Relaxed structures from a DFT study of CNCNC adsorbed on Ni(111)

They can include metastable forms and reference structures, such as a clean host or a free molecule. Learned potentials proposed many of the starting structures, and made any amorphous part.

A slab (C3N2Ni64, net moment 36.6 μB), relaxed in rev-vdW-DF2 with the first 32 atoms held:
69
Lattice="9.8909 0 0 -4.9455 8.5658 0 0 0 22.5" pbc="T T F"
Ni 0 0 6
Ni 2.473 0 6
Ni 4.946 0 6
Ni 7.418 0 6
Ni -1.236 2.141 6
Ni 1.236 2.141 6
Ni 3.709 2.141 6
Ni 6.182 2.141 6
Ni -2.473 4.283 6
Ni 0 4.283 6
Ni 2.473 4.283 6
Ni 4.946 4.283 6
Ni -3.709 6.424 6
Ni -1.236 6.424 6
Ni 1.236 6.424 6
Ni 3.709 6.424 6
Ni 0 1.428 8.019
Ni 2.473 1.428 8.019
Ni 4.946 1.428 8.019
Ni 7.418 1.428 8.019
Ni -1.236 3.569 8.019
Ni 1.236 3.569 8.019
Ni 3.709 3.569 8.019
Ni 6.182 3.569 8.019
Ni -2.473 5.71 8.019
Ni 0 5.71 8.019
Ni 2.473 5.71 8.019
Ni 4.946 5.71 8.019
Ni -3.709 7.852 8.019
Ni -1.236 7.852 8.019
Ni 1.236 7.852 8.019
Ni 3.709 7.852 8.019
Ni 1.23 0.706 10.046
Ni 3.709 0.697 10.034
Ni 6.199 0.701 10.027
Ni -0.003 2.843 10.045
Ni 2.47 2.847 10.034
Ni 4.949 2.838 10.018
Ni 7.432 2.836 10.034
Ni -1.234 4.988 10.013
Ni 1.228 4.994 10.035
Ni 3.701 5.001 10.019
Ni 6.171 4.986 9.986
Ni -2.474 7.135 10.015
Ni -0.004 7.129 10.031
Ni 2.474 7.151 10.028
Ni 4.94 7.152 10.037
Ni 8.689 0.728 10.14
Ni 1.26 2.144 12.035
Ni 3.713 2.125 12.029
Ni 6.155 2.094 12.018
Ni 4.871 4.231 11.99
Ni 7.317 4.248 11.986
Ni 2.469 4.279 12.031
Ni 6.106 6.335 11.988
Ni -1.2 6.434 12.042
Ni 1.242 6.429 12.025
Ni 3.661 6.414 12.017
Ni 0.018 8.553 12.023
Ni 2.492 0.03 12.084
Ni 7.443 0.006 12.06
Ni 0.043 4.267 12.081
Ni -1.224 2.174 12.29
Ni -4.899 8.544 12.294
C -1.264 3.761 13.315
C -3.538 7.71 13.315
C -2.24 5.829 13.512
N -1.951 4.59 14.072
N -3.165 6.697 14.072

A slab (C3N2Ni64, net moment 36.4 μB), relaxed in rev-vdW-DF2 with the first 32 atoms held:
69
Lattice="9.8909 0 0 -4.9455 8.5658 0 0 0 22.5" pbc="T T F"
Ni 0 0 6
Ni 2.473 0 6
Ni 4.946 0 6
Ni 7.418 0 6
Ni -1.236 2.141 6
Ni 1.236 2.141 6
Ni 3.709 2.141 6
Ni 6.182 2.141 6
Ni -2.473 4.283 6
Ni 0 4.283 6
Ni 2.473 4.283 6
Ni 4.946 4.283 6
Ni -3.709 6.424 6
Ni -1.236 6.424 6
Ni 1.236 6.424 6
Ni 3.709 6.424 6
Ni 0 1.428 8.019
Ni 2.473 1.428 8.019
Ni 4.946 1.428 8.019
Ni 7.418 1.428 8.019
Ni -1.236 3.569 8.019
Ni 1.236 3.569 8.019
Ni 3.709 3.569 8.019
Ni 6.182 3.569 8.019
Ni -2.473 5.71 8.019
Ni 0 5.71 8.019
Ni 2.473 5.71 8.019
Ni 4.946 5.71 8.019
Ni -3.709 7.852 8.019
Ni -1.236 7.852 8.019
Ni 1.236 7.852 8.019
Ni 3.709 7.852 8.019
Ni 1.233 0.719 10.009
Ni 3.719 0.72 10.025
Ni 6.176 0.727 10.023
Ni 8.641 0.722 10.011
Ni 0.003 2.858 10.024
Ni 7.404 2.853 10.023
Ni -1.235 4.987 10.036
Ni 1.255 4.986 10.036
Ni 6.182 4.986 10.025
Ni -2.461 7.131 9.995
Ni 0.009 7.142 10.036
Ni 2.471 7.134 10.024
Ni 4.939 7.139 10.009
Ni 2.501 2.839 10.069
Ni 4.934 2.862 10.115
Ni 3.737 4.98 10.069
Ni 2.373 0.02 11.987
Ni 9.818 0.042 11.992
Ni -1.229 2.145 12.021
Ni 6.222 2.118 12.041
Ni 1.213 2.169 12.023
Ni 0.035 4.276 12.029
Ni -1.193 6.399 12.044
Ni 1.26 6.398 12.029
Ni 3.674 6.431 12.024
Ni 6.115 6.5 11.987
Ni 2.473 8.557 12.021
Ni -2.433 4.252 12.075
Ni 2.524 4.253 12.053
Ni 0.047 8.546 12.076
Ni 3.726 2.086 12.291
Ni 5.002 4.296 12.292
C 3.688 0.494 13.311
C 6.362 5.125 13.31
C -2.217 6.991 13.527
N -3.153 6.129 14.079
N -1.942 8.234 14.077

A slab (C3N2Ni64, net moment 36.5 μB), relaxed in rev-vdW-DF2 with the first 32 atoms held:
69
Lattice="9.8909 0 0 -4.9455 8.5658 0 0 0 22.5" pbc="T T F"
Ni 0 0 6
Ni 2.473 0 6
Ni 4.946 0 6
Ni 7.418 0 6
Ni -1.236 2.141 6
Ni 1.236 2.141 6
Ni 3.709 2.141 6
Ni 6.182 2.141 6
Ni -2.473 4.283 6
Ni 0 4.283 6
Ni 2.473 4.283 6
Ni 4.946 4.283 6
Ni -3.709 6.424 6
Ni -1.236 6.424 6
Ni 1.236 6.424 6
Ni 3.709 6.424 6
Ni 0 1.428 8.019
Ni 2.473 1.428 8.019
Ni 4.946 1.428 8.019
Ni 7.418 1.428 8.019
Ni -1.236 3.569 8.019
Ni 1.236 3.569 8.019
Ni 3.709 3.569 8.019
Ni 6.182 3.569 8.019
Ni -2.473 5.71 8.019
Ni 0 5.71 8.019
Ni 2.473 5.71 8.019
Ni 4.946 5.71 8.019
Ni -3.709 7.852 8.019
Ni -1.236 7.852 8.019
Ni 1.236 7.852 8.019
Ni 3.709 7.852 8.019
Ni 1.239 0.716 10.022
Ni 3.71 0.721 10.016
Ni 6.189 0.708 10.023
Ni 8.649 0.701 10.043
Ni 4.951 2.848 10.038
Ni 7.413 2.842 10.045
Ni 0.004 2.852 10.025
Ni -1.226 4.993 10.027
Ni 1.248 5.001 10.044
Ni 3.715 4.985 10.02
Ni 6.185 4.989 10.031
Ni -2.465 7.139 10.022
Ni 0.015 7.136 10.038
Ni 2.479 7.135 10.042
Ni 4.951 7.135 10.021
Ni 2.481 2.866 10.052
Ni 4.889 0.007 12.044
Ni -1.207 2.14 12.021
Ni 1.237 2.125 12.026
Ni 3.696 2.131 12.037
Ni -2.454 4.282 12.028
Ni -0.011 4.265 12.019
Ni 4.987 4.267 12.035
Ni -3.68 6.417 12.024
Ni -1.252 6.412 12.019
Ni -4.915 8.55 12.016
Ni -2.486 8.555 12.021
Ni 6.197 2.18 12.126
Ni 2.493 4.221 12.14
Ni 1.209 6.434 12.135
Ni 3.785 6.375 12.052
Ni 2.526 8.524 12.136
C 6.011 0.859 13.307
C 2.634 5.565 13.312
C 1.862 7.506 13.711
N 6.364 0.081 14.309
N 2.251 6.347 14.306

A slab (C3N2Ni64, net moment 36.2 μB), relaxed in rev-vdW-DF2 with the first 32 atoms held:
69
Lattice="9.8909 0 0 -4.9455 8.5658 0 0 0 22.5" pbc="T T F"
Ni 0 0 6
Ni 2.473 0 6
Ni 4.946 0 6
Ni 7.418 0 6
Ni -1.236 2.141 6
Ni 1.236 2.141 6
Ni 3.709 2.141 6
Ni 6.182 2.141 6
Ni -2.473 4.283 6
Ni 0 4.283 6
Ni 2.473 4.283 6
Ni 4.946 4.283 6
Ni -3.709 6.424 6
Ni -1.236 6.424 6
Ni 1.236 6.424 6
Ni 3.709 6.424 6
Ni 0 1.428 8.019
Ni 2.473 1.428 8.019
Ni 4.946 1.428 8.019
Ni 7.418 1.428 8.019
Ni -1.236 3.569 8.019
Ni 1.236 3.569 8.019
Ni 3.709 3.569 8.019
Ni 6.182 3.569 8.019
Ni -2.473 5.71 8.019
Ni 0 5.71 8.019
Ni 2.473 5.71 8.019
Ni 4.946 5.71 8.019
Ni -3.709 7.852 8.019
Ni -1.236 7.852 8.019
Ni 1.236 7.852 8.019
Ni 3.709 7.852 8.019
Ni 1.248 0.714 10.036
Ni 6.179 0.694 10.016
Ni 8.66 0.711 10.022
Ni 7.424 2.843 10.012
Ni 4.948 2.85 10.014
Ni -1.232 4.992 10.024
Ni 1.23 4.986 10.044
Ni 3.697 4.993 10.017
Ni 6.179 4.997 10.012
Ni -0.006 7.128 10.045
Ni 2.466 7.127 10.025
Ni 4.952 7.135 10.021
Ni 3.718 0.728 10.067
Ni 2.495 2.845 10.067
Ni 0.013 2.87 10.053
Ni -2.449 7.132 10.055
Ni 2.485 0.005 12.046
Ni -1.206 2.095 12.007
Ni 1.254 2.138 12.044
Ni 6.202 2.081 12.02
Ni 7.368 4.244 12.027
Ni 2.448 4.292 12.035
Ni 4.912 4.318 12.024
Ni 1.266 6.431 12.034
Ni 3.71 6.436 12.021
Ni -3.727 6.46 12.007
Ni 0.005 8.526 12.037
Ni 2.492 8.548 12.021
Ni -4.933 8.564 12.03
Ni -0.001 4.279 12.171
Ni -1.233 6.412 12.171
Ni 3.735 2.146 12.265
C 5.056 2.909 13.295
C -1.233 4.99 13.354
C 6.899 3.976 13.842
N 5.812 3.351 14.303
N -1.948 4.578 14.417
